Relaxed surfaces of BiTi6S13F (R3)

Miller indices refer to the conventional cell with roughly a = 9.1 Å, c = 18.2 Å. A slab's termination, or an adsorbate's site, needn't be the most stable one. Unless it was free, the lattice is the bulk crystal's, which may come from another functional.

A (0001) slab (2 Bi, 2 F, 26 S and 12 Ti atoms), relaxed in r2SCAN+rVV10 with the first 15 atoms held:
42
Lattice="9.2013 0 0 -4.6007 7.9686 0 0 0 24.006" pbc="T T F"
Bi 0 0 9.129
F 4.601 2.656 9.507
S 1.285 3.722 10.165
S -2.02 4.995 10.165
S 0.735 7.221 10.165
S 2.378 0.545 10.299
S 7.54 1.787 10.299
S 3.883 5.637 10.299
S 2.015 0.352 13.707
S 7.889 1.57 13.707
S 3.898 6.047 13.707
S 4.601 2.656 13.766
S 1.396 3.696 13.752
S -2.098 4.912 13.752
S 0.702 7.33 13.752
S 3.896 0.73 7.341
S 6.621 3.009 7.341
S 3.284 4.229 7.341
S 0.704 2.017 7.396
S 0 5.312 7.425
S -3.206 6.35 7.396
S 2.502 7.57 7.396
Ti 5.919 1.117 8.666
Ti 2.608 2.284 8.666
Ti 5.275 4.568 8.666
Ti -0.698 3.473 8.814
Ti 1.942 5.628 8.814
Ti -1.244 6.836 8.814
Ti 0.678 1.915 15.03
Ti -3.281 6.424 15.03
Ti 2.603 7.598 15.03
Ti 3.902 0.815 15.161
Ti 6.544 2.972 15.161
Ti 3.356 4.182 15.161
Bi 0 5.312 15.492
F 0 0 15.856
S 5.886 1.065 16.52
S 2.58 2.339 16.52
S 5.336 4.565 16.52
S -0.716 2.986 16.664
S 2.373 5.856 16.664
S -1.657 7.096 16.664
